Relaxed crystal structures

Y2Rh3Ge (R-3m), relaxed in r2SCAN+rVV10:
{"group": "R-3m", "cell": {"a": 5.547, "c": 11.795}, "sites": [["Y", "6c", 0, 0, 0.371], ["Rh", "9d", 0.5, 0, 0.5], ["Ge", "3a", 0, 0, 0]]}

La2Rh3Ga (R-3m), relaxed in r2SCAN+rVV10:
{"group": "R-3m", "cell": {"a": 5.73, "c": 11.893}, "sites": [["La", "6c", 0, 0, 0.3662], ["Rh", "9d", 0.5, 0, 0.5], ["Ga", "3a", 0, 0, 0]]}

LaRh3Si2 (Imma), relaxed in r2SCAN+rVV10:
{"group": "Imma", "cell": {"a": 7.128, "b": 9.77, "c": 5.61}, "sites": [["La", "4e", 0, 0.25, 0.2103], ["Rh", "4d", 0.25, 0.25, 0.75], ["Rh", "8f", 0.216, 0, 0], ["Si", "8h", 0, 0.0777, 0.6971]]}

Sc2Rh3Bi (P4/mmm), relaxed in r2SCAN+rVV10:
{"group": "P4/mmm", "cell": {"a": 3.253, "c": 9.87}, "sites": [["Bi", "1a", 0, 0, 0], ["Rh", "2h", 0.5, 0.5, 0.1908], ["Sc", "2g", 0, 0, 0.3389], ["Rh", "1d", 0.5, 0.5, 0.5]]}

Rh3TlB2 (P-6m2), relaxed in r2SCAN+rVV10:
{"group": "P-6m2", "cell": {"a": 3.231, "c": 8.643}, "sites": [["Tl", "1a", 0, 0, 0], ["Rh", "2h", "1/3", "2/3", 0.2524], ["B", "2i", "2/3", "1/3", 0.3687], ["Rh", "1b", 0, 0, 0.5]]}

Rh3B2Bi (P-6m2), relaxed in r2SCAN+rVV10:
{"group": "P-6m2", "cell": {"a": 3.339, "c": 8.387}, "sites": [["Bi", "1a", 0, 0, 0], ["Rh", "2h", "1/3", "2/3", 0.26], ["B", "2i", "2/3", "1/3", 0.3717], ["Rh", "1b", 0, 0, 0.5]]}

Rh3TlB2 (R-3m), relaxed in r2SCAN+rVV10:
{"group": "R-3m", "cell": {"a": 3.31, "c": 50.726}, "sites": [["Rh", "6c", 0, 0, 0.3517], ["B", "6c", 0, 0, 0.7013], ["Rh", "6c", 0, 0, 0.0579], ["B", "6c", 0, 0, 0.7459], ["Rh", "6c", 0, 0, 0.4312], ["Tl", "6c", 0, 0, 0.1407]]}

Rh3TlB2 (R3m), relaxed in r2SCAN+rVV10:
{"group": "R3m", "cell": {"a": 3.282, "c": 76.762}, "sites": [["Tl", "3a", 0, 0, 0], ["Rh", "3a", 0, 0, 0.6948], ["B", "3a", 0, 0, 0.3742], ["Rh", "3a", 0, 0, 0.055], ["B", "3a", 0, 0, 0.4039], ["Rh", "3a", 0, 0, 0.7482], ["Rh", "3a", 0, 0, 0.4395], ["B", "3a", 0, 0, 0.7838], ["Rh", "3a", 0, 0, 0.1327], ["B", "3a", 0, 0, 0.8136], ["Rh", "3a", 0, 0, 0.4929], ["Tl", "3a", 0, 0, 0.188], ["Tl", "3a", 0, 0, 0.8893], ["Rh", "3a", 0, 0, 0.5843], ["B", "3a", 0, 0, 0.2636], ["Rh", "3a", 0, 0, 0.9448], ["B", "3a", 0, 0, 0.2925], ["Rh", "3a", 0, 0, 0.6386]]}

Rh3PbB2 (R-3m), relaxed in r2SCAN+rVV10:
{"group": "R-3m", "cell": {"a": 3.358, "c": 50.26}, "sites": [["Rh", "6c", 0, 0, 0.3516], ["B", "6c", 0, 0, 0.7004], ["Rh", "6c", 0, 0, 0.0573], ["B", "6c", 0, 0, 0.7444], ["Rh", "6c", 0, 0, 0.43], ["Pb", "6c", 0, 0, 0.139]]}

La2Rh3Bi (R-3m), relaxed in r2SCAN+rVV10:
{"group": "R-3m", "cell": {"a": 5.816, "c": 12.757}, "sites": [["La", "6c", 0, 0, 0.3759], ["Rh", "9d", 0.5, 0, 0.5], ["Bi", "3a", 0, 0, 0]]}

Sc2Rh3Pb (P4/mmm), relaxed in r2SCAN+rVV10:
{"group": "P4/mmm", "cell": {"a": 3.291, "c": 9.424}, "sites": [["Pb", "1a", 0, 0, 0], ["Rh", "2h", 0.5, 0.5, 0.1759], ["Sc", "2g", 0, 0, 0.3342], ["Rh", "1d", 0.5, 0.5, 0.5]]}
